Relaxed structures from a DFT study of an O vacancy near the interface of HfO2/SiO2 on Si(110)

They can include metastable forms and reference structures, such as a clean host or a free molecule. Learned potentials proposed many of the starting structures, and made any amorphous part.

A periodic cell (H8Hf68O259Si244), relaxed in HSE06:
579
Lattice="10.8885 11.549 0 -10.8885 11.549 0 -0.6497 0.8591 35.8661" pbc="T T T"
Si 2.399 5.856 0.188
Si 2.397 17.406 0.188
Si -2.868 6.002 0.299
Si 1.176 7.911 0.331
Si -4.176 7.977 0.276
Si 6.714 7.975 0.28
Si -8.344 9.861 0.254
Si 2.548 9.862 0.257
Si -2.987 10.041 0.347
Si 7.902 10.04 0.349
Si -2.869 17.548 0.308
Si 1.171 19.459 0.329
Si -4.124 15.512 0.373
Si 6.765 15.514 0.368
Si -4.389 11.933 0.533
Si 6.499 11.933 0.534
Si -2.779 13.599 0.533
Si 8.108 13.6 0.531
Si -8.298 13.688 0.481
Si 2.589 13.688 0.481
Si 1.111 3.944 0.555
Si -9.653 11.776 0.57
Si 1.237 11.775 0.573
Si 1.11 15.493 0.558
Si 3.927 5.964 2.094
Si 3.926 17.514 2.093
Si -5.584 7.909 2.195
Si 5.306 7.908 2.199
Si -7.003 9.799 2.23
Si 3.889 9.799 2.233
Si -1.55 5.982 2.288
Si -0.167 7.92 2.293
Si -1.559 9.857 2.275
Si -5.538 15.618 2.289
Si 5.351 15.619 2.285
Si -1.552 17.53 2.297
Si -0.169 19.468 2.293
Si -1.56 21.405 2.278
Si -1.448 2.099 2.431
Si -5.71 11.756 2.407
Si 5.179 11.756 2.41
Si -1.448 13.648 2.434
Si -6.957 13.728 2.39
Si 3.931 13.729 2.39
Si -0.12 0.172 2.46
Si -0.194 4.059 2.458
Si -0.12 11.721 2.463
Si -0.194 15.607 2.463
Si 2.59 5.99 4.121
Si 2.589 17.538 4.121
Si -2.883 5.999 4.218
Si -4.272 7.896 4.17
Si 1.188 7.894 4.216
Si 6.617 7.895 4.175
Si -8.322 9.795 4.204
Si -2.896 9.811 4.214
Si 2.568 9.796 4.206
Si 7.992 9.811 4.217
Si -4.25 11.736 4.246
Si 6.639 11.737 4.248
Si -4.229 15.623 4.239
Si 6.66 15.623 4.234
Si -2.883 17.547 4.229
Si 1.187 19.442 4.215
Si 1.207 4.092 4.316
Si -9.642 11.735 4.314
Si 1.247 11.735 4.317
Si -8.349 13.709 4.277
Si -2.906 13.67 4.267
Si 2.54 13.709 4.278
Si 7.983 13.671 4.265
Si 1.206 15.641 4.321
Si -1.53 5.991 6.145
Si 3.913 5.981 6.099
Si -5.611 7.893 6.103
Si 5.278 7.893 6.108
Si -6.955 9.815 6.13
Si -1.531 9.813 6.145
Si 3.935 9.816 6.133
Si -5.613 11.75 6.148
Si -5.606 15.614 6.142
Si 5.284 15.614 6.138
Si 3.913 17.529 6.098
Si -1.531 21.361 6.147
Si -1.523 2.132 6.183
Si -0.169 4.071 6.224
Si -0.151 7.897 6.153
Si -0.169 11.744 6.17
Si 10.718 11.744 6.166
Si 5.277 11.751 6.151
Si -6.957 13.688 6.162
Si -1.523 13.68 6.185
Si 3.932 13.688 6.164
Si -0.168 15.618 6.232
Si -1.531 17.538 6.157
Si -0.152 19.443 6.154
Si -2.903 5.987 8.046
Si -4.282 7.892 8.033
Si 6.607 7.891 8.04
Si -9.664 11.746 8.034
Si 1.226 11.748 8.039
Si 1.207 4.056 8.142
Si 2.575 5.97 8.067
Si 1.228 7.909 8.06
Si -8.31 9.824 8.065
Si -2.918 9.812 8.061
Si 2.584 9.827 8.07
Si 7.971 9.811 8.063
Si -4.26 11.757 8.063
Si 6.631 11.756 8.065
Si -8.319 13.685 8.077
Si -2.893 13.684 8.109
Si 2.571 13.686 8.081
Si 7.998 13.682 8.108
Si -4.256 15.604 8.069
Si 6.636 15.604 8.062
Si -2.903 17.534 8.062
Si 2.576 17.515 8.067
Si 1.226 19.453 8.061
Si 1.205 15.603 8.153
Si -1.475 6.004 9.905
Si -0.194 11.736 9.875
Si -1.482 17.549 9.931
Si -0.195 23.279 9.87
Si -1.484 2.127 10.013
Si 3.907 5.937 10.033
Si -5.647 7.887 9.953
Si -0.14 7.924 9.962
Si 5.247 7.885 9.963
Si -6.983 9.827 10.027
Si -1.539 9.823 9.968
Si 3.911 9.829 10.035
Si -5.632 11.757 9.967
Si 5.267 11.757 9.976
Si -7.001 13.692 10.025
Si -1.489 13.678 10.015
Si 3.892 13.689 10.027
Si -5.588 15.585 10.009
Si 5.307 15.58 10.003
Si 3.911 17.481 10.032
Si -0.143 19.468 9.964
Si -1.539 21.366 9.97
Si -0.165 4.077 10.07
Si -0.165 15.625 10.087
Si -2.798 6.008 11.797
Si -4.191 7.883 11.778
Si 6.692 7.876 11.8
Si -9.772 11.732 11.755
Si 1.115 11.74 11.763
Si -4.231 11.776 11.834
Si 6.676 11.776 11.841
Si -4.041 15.583 11.808
Si 6.863 15.578 11.793
Si -2.793 17.549 11.84
Si 1.237 7.874 11.87
Si -2.87 9.833 11.919
Si 8.024 9.822 11.926
Si -8.529 13.72 11.851
Si 2.368 13.721 11.857
Si 1.24 19.417 11.866
Si 2.533 5.943 11.986
Si -8.373 9.845 11.962
Si 2.51 9.852 11.963
Si -2.8 13.614 11.967
Si 8.114 13.611 11.978
Si 2.535 17.486 11.983
Si 1.022 4.072 12.125
Si 1.023 15.612 12.146
Si -5.527 15.658 13.529
Si 5.378 15.665 13.51
Si -5.741 11.991 13.585
Si 5.162 11.992 13.587
Si -7.059 13.898 13.593
Si 3.849 13.901 13.591
Si -5.515 8.014 13.674
Si 5.348 8.02 13.686
Si -6.796 9.933 13.732
Si 4.076 9.949 13.739
Si -0.156 11.719 13.702
Si -0.141 23.24 13.702
Si -1.606 5.999 13.803
Si 4.054 6.009 13.8
Si -0.094 7.803 13.769
Si -1.425 9.698 13.817
Si -1.579 17.525 13.847
Si 4.068 17.562 13.783
Si -0.073 19.33 13.775
Si -1.416 21.223 13.823
Si -1.661 1.893 14.111
Si -0.447 3.992 14.149
Si -1.701 13.444 14.092
Si -0.44 15.5 14.191
O -9.673 11.793 14.683
O 1.175 11.893 14.706
H -5.013 12.238 14.83
H 5.88 12.229 14.84
H -2.599 6.209 14.893
H -2.557 17.757 14.949
O -4.556 8.33 14.969
O 6.308 8.341 14.976
O -7.603 14.329 15.122
O 3.317 14.339 15.123
O 0.816 7.874 15.167
O -5.269 15.513 15.197
O 5.649 15.528 15.175
O 0.862 19.374 15.157
O 3.492 5.473 15.287
O -2.164 9.344 15.254
O 3.514 17.031 15.274
O -2.167 20.868 15.253
O -7.034 9.744 15.36
O 3.811 9.805 15.365
O -2.67 13.026 15.388
O 8.252 13.016 15.397
O 0.246 4.232 15.655
O 0.247 15.623 15.709
Si -6.793 15.582 15.841
Si 4.129 15.597 15.828
Si -3.631 9.231 15.929
Si 7.254 9.228 15.928
O -4.065 10.789 16.108
O 6.842 10.79 16.114
Si -9.662 11.5 16.259
Si 1.175 11.594 16.283
O 0.363 10.201 16.426
O 0.409 21.666 16.442
Si 0.886 8.675 16.557
Si -3.301 12.136 16.613
Si 7.625 12.127 16.624
Si 0.943 20.141 16.564
Si -7.443 9.91 16.889
Si 3.396 9.977 16.893
O -8.219 11.332 16.951
O 2.622 11.403 16.965
O -10.406 12.686 16.997
O 0.414 12.767 17.038
Si -0.121 4.503 17.194
O 2.382 8.733 17.166
O 2.442 20.208 17.165
O -3.693 8.497 17.349
O 7.192 8.479 17.341
Si -0.037 15.747 17.301
O -1.469 5.394 17.36
O -6.858 15.467 17.43
O 4.081 15.495 17.416
O -4.375 12.978 17.513
O 6.56 12.971 17.53
O -1.493 16.477 17.493
O 8.793 11.624 17.629
O -2.127 11.671 17.628
O -0.07 8.03 17.657
O 0.005 19.475 17.666
O -0.461 3.167 18.03
O 1.074 5.258 17.987
O 1.036 16.738 18.027
O -6.362 9.917 18.091
O 4.499 9.959 18.075
Si 0.475 13.7 18.35
Si 0.465 1.911 18.389
O -3.814 5.898 18.65
O -3.826 17.365 18.626
Si -2.226 5.772 18.713
Si -2.246 17.154 18.722
O -8.966 13.836 19.001
O 1.98 13.89 18.983
Si 6.547 13.341 19.115
Si -4.381 13.362 19.095
O -1.874 18.755 19.066
O -1.891 7.348 19.17
Hf -4.007 7.965 19.187
Si -0.4 8.04 19.216
Hf -4.003 19.414 19.153
Si -0.396 19.464 19.207
O -3.578 14.717 19.34
Hf -7.259 15.261 19.343
Hf 3.693 15.267 19.327
O 7.345 14.698 19.366
Hf 9.124 11.073 19.472
Hf -1.738 11.21 19.481
O -0.117 0.985 19.621
Si 1.261 5.582 19.585
O 4.813 7.924 19.637
Si -6.65 9.476 19.646
Si 4.246 9.495 19.626
O -0.184 12.801 19.604
Si 1.237 17.023 19.626
O -6.097 7.905 19.663
O -5.885 13.615 19.739
O 5.039 13.607 19.75
O 2.848 5.603 19.823
O -0.495 9.491 19.927
O 7.719 9.563 19.874
O -3.138 9.661 19.866
O 2.818 17.077 19.854
O -0.526 20.907 19.932
O 0.608 7.027 19.96
O 7.279 12.128 19.957
O -3.624 12.181 19.953
O 0.572 18.461 20.013
O -1.872 4.995 20.087
O -8.139 9.79 20.13
O 2.751 9.787 20.107
O -1.923 16.496 20.165
O 0.597 4.408 20.464
O 0.53 15.838 20.475
O -5.891 16.305 20.516
O 5.047 16.355 20.485
Hf -3.871 4.559 20.721
O -5.631 10.124 20.713
O 5.233 10.149 20.72
Hf -3.92 16.072 20.76
O -4.162 6.739 21.013
Hf -9.279 12.975 21.049
Hf 1.599 13.08 21.039
O -4.197 18.231 21.005
O -7.906 14.478 21.117
O 3.022 14.524 21.123
Hf 4.466 6.641 21.392
Hf 4.521 18.197 21.424
O 9.045 11.239 21.506
O -1.848 11.33 21.521
Hf 6.916 10.745 21.593
Hf -3.96 10.779 21.58
O -7.713 12.013 21.788
O 3.159 12.057 21.756
Hf -0.775 4.63 21.916
O 0.717 11.237 21.928
O 3.091 7.977 22.007
O -10.164 11.174 21.966
Hf -6.312 13.641 21.972
Hf 4.596 13.648 21.968
Hf -0.811 16.221 21.96
O 3.111 19.512 22.028
O -1.326 7.5 22.089
Hf -8.399 9.979 22.138
Hf 2.493 10.026 22.102
O -4.507 14.583 22.074
O 6.394 14.622 22.063
O -1.362 18.944 22.099
Hf -0.886 9.474 22.21
Hf -0.904 20.936 22.216
O -2.781 5.04 22.508
O -3.09 9.238 22.588
O -5.236 12.001 22.622
O 5.661 12.002 22.617
O -2.845 16.553 22.566
O -3.096 20.732 22.587
O -1.444 2.855 22.688
O -1.441 14.445 22.738
O 1.004 2.138 22.795
O 3.382 5.587 22.778
Hf -3.124 7.142 22.801
O 1.02 13.727 22.82
O 3.43 17.127 22.794
Hf -3.181 18.652 22.819
O 0.96 8.819 22.917
O 0.947 20.304 22.921
O 0.503 5.567 22.978
O 0.558 17.089 22.969
O -5.258 7.398 23.103
O 5.591 7.393 23.086
Hf -0.741 12.448 23.233
Hf 10.139 12.395 23.217
Hf 1.77 7.001 23.43
Hf 1.804 18.518 23.45
O 3.784 10.027 23.734
O -7.143 14.441 23.705
O 3.768 14.432 23.717
Hf 7.581 14.431 23.745
O -7.108 10.008 23.762
Hf -3.32 14.451 23.769
O -1.075 10.512 23.88
O -2.652 12.525 23.89
O 8.23 12.493 23.855
O -1.094 22.009 23.87
O 5.989 16.22 24.448
O -4.932 16.224 24.466
Hf -6.896 16.392 24.517
Hf 4.027 16.378 24.529
Hf -5.997 8.485 24.62
Hf 4.862 8.491 24.602
O -4.611 10.122 24.632
O 6.278 10.113 24.615
Hf -5.929 11.667 24.57
Hf 4.968 11.671 24.567
O -2.55 6.713 24.744
Hf -8.99 13.837 24.72
Hf 1.919 13.846 24.73
O 3.317 7.116 24.815
O -4.841 13.407 24.812
O 6.065 13.404 24.8
O -2.566 18.262 24.758
O 3.345 18.654 24.837
O -10.695 12.68 24.988
O 0.208 12.706 25.004
O -7.768 12.326 25.242
O 2.076 4.27 25.256
O 0.683 6.81 25.349
O 3.134 12.321 25.253
O 2.099 15.825 25.262
Hf -2.61 10.55 25.393
Hf 8.275 10.515 25.394
O 0.691 18.34 25.355
O -2.93 3.504 25.639
O -2.956 15.065 25.664
Hf -3.734 5.435 26.003
O -5.017 7.077 25.998
O -1.217 9.198 25.973
Hf -3.757 16.993 26.023
O -5.04 18.631 25.988
O -1.199 20.736 25.987
Hf -1.095 7.327 26.112
Hf -1.089 18.862 26.115
O -1.974 12.02 26.466
O 8.894 12.005 26.451
O 3.878 5.413 26.642
O -6.382 9.219 26.589
O 4.496 9.228 26.577
O -5.667 11.8 26.633
O 5.251 11.8 26.627
Hf 6.451 13.883 26.743
O 3.905 16.953 26.652
Hf 1.742 5.677 26.79
Hf -4.467 13.894 26.752
Hf 1.763 17.219 26.799
O -9.301 13.595 26.869
O 1.61 13.602 26.883
Hf -10.992 12.062 27.038
Hf -0.088 12.076 27.047
O 7.358 9.845 27.066
O -3.533 9.888 27.072
O -6.494 14.113 27.211
O 4.418 14.106 27.207
O -2.307 6.133 27.322
O -2.307 17.676 27.326
Hf 4.443 7.338 27.448
O -9.159 10.83 27.365
O 1.738 10.834 27.374
Hf -7.651 12.347 27.403
Hf 3.254 12.348 27.407
O -4.672 15.823 27.422
O 6.242 15.812 27.404
Hf -6.427 7.331 27.456
O 0.134 4.678 27.563
O 2.432 7.543 27.595
O 0.153 16.228 27.573
O 2.445 19.084 27.605
Hf -5.183 10.21 27.911
Hf 5.709 10.203 27.9
O -0.134 7.423 27.977
O -0.132 18.969 27.981
Hf 1.116 9.042 28.273
Hf 1.119 20.583 28.269
Hf -6.507 15.74 28.428
Hf 4.411 15.733 28.424
O -0.434 1.758 28.463
O 2.444 4.559 28.462
O -0.492 10.462 28.486
O -4.059 13.145 28.502
O 6.842 13.158 28.506
O -0.415 13.314 28.479
O 2.47 16.1 28.469
O -0.493 22.004 28.485
Hf 1.025 3.048 28.684
Hf 1.046 14.599 28.701
O -5.547 8.503 28.931
O 5.326 8.505 28.923
Hf -1.124 5.678 28.978
O -6.618 11.434 29.009
O 4.292 11.434 29.007
Hf -1.118 17.224 28.98
O -6.006 17.619 29.023
O 4.913 17.61 29.026
O -8.269 13.386 29.255
O 2.636 13.378 29.263
O -2.636 4.625 29.731
O -2.833 11.286 29.696
O 8.061 11.287 29.686
O -2.631 16.169 29.726
Si -1.36 10.651 29.852
Si -1.355 22.201 29.854
Si -3.579 12.696 29.965
Si 7.321 12.698 29.966
O 0.187 4.335 30.129
O 1.748 8.959 30.075
O 0.197 15.894 30.135
O 1.746 20.504 30.073
O -6.221 14.846 30.324
O 4.682 14.841 30.325
O -1.626 9.183 30.369
O -1.618 20.741 30.391
O -1.161 6.745 30.644
Hf -5.524 7.228 30.631
Hf 5.355 7.233 30.625
Hf -6.797 12.689 30.58
Hf 4.108 12.684 30.585
O -2.563 13.741 30.628
O 8.337 13.744 30.63
O -1.168 18.295 30.643
O -0.452 11.501 30.876
O -4.872 12.456 30.893
O 6.032 12.453 30.898
O -0.448 23.062 30.868
O -3.663 7.584 31.024
O -3.67 19.141 31.005
Si -2.717 3.744 31.072
Si -2.719 15.291 31.068
Si -2.1 7.912 31.214
Si -2.107 19.461 31.214
O -6.898 8.391 31.378
O 3.991 8.4 31.383
Si 2.399 8.494 31.497
Si 2.399 20.036 31.494
O 0.43 13.873 31.648
O 0.432 2.325 31.662
Si 0.052 3.905 31.704
Si 0.051 15.453 31.705
Si -5.698 15.601 31.717
Si 5.195 15.597 31.72
O 4.846 17.146 31.701
O -6.045 17.151 31.697
O 1.794 7.054 31.921
O 6.791 15.447 31.883
O -4.102 15.451 31.874
O 1.792 18.597 31.919
O -1.499 4.087 32.108
O -7.598 11.788 32.126
O 3.301 11.784 32.129
Si -11.104 12.456 32.14
Si -0.214 12.456 32.138
O -1.502 15.632 32.105
O 1.102 4.673 32.657
O 1.998 9.525 32.66
O 1.098 16.216 32.665
O 2.002 21.069 32.657
O -1.904 8.318 32.767
O -6.459 14.677 32.833
O 4.43 14.671 32.832
O -1.929 19.851 32.774
O -1.597 12.664 32.943
O 9.287 12.659 32.942
Si -8.605 11.031 33.139
Si 2.288 11.035 33.142
O -10.025 11.787 33.119
O 0.872 11.799 33.118
Si 1.288 6.204 33.185
Si 1.286 17.75 33.186
O -0.178 6.623 33.683
O -0.181 18.172 33.679
Si -1.309 7.677 34.098
Si -1.315 19.219 34.101
O 2.271 6.414 34.479
Si -1.921 12.702 34.516
Si 8.966 12.702 34.516
Si -6.527 14.624 34.46
Si 4.361 14.622 34.46
O 2.268 17.964 34.479
O -8.142 10.934 34.703
O 2.749 10.937 34.705
O -2.465 6.888 34.904
O -2.713 11.338 34.907
O 8.178 11.336 34.912
O -2.734 14.044 34.941
O 8.15 14.043 34.938
O -8.067 14.629 34.946
O 2.821 14.63 34.946
O -2.46 18.427 34.918
H -5.726 8.803 34.95
O -0.63 8.83 35.008
H 5.163 8.8 34.955
O -5.845 13.256 35.012
O 5.041 13.254 35.014
O -5.765 15.969 34.97
O 5.123 15.968 34.967
O -0.633 20.377 35.005
O -0.507 1.254 35.245
O -0.507 12.795 35.248
H -0.483 4.627 35.285
H -0.486 16.176 35.289
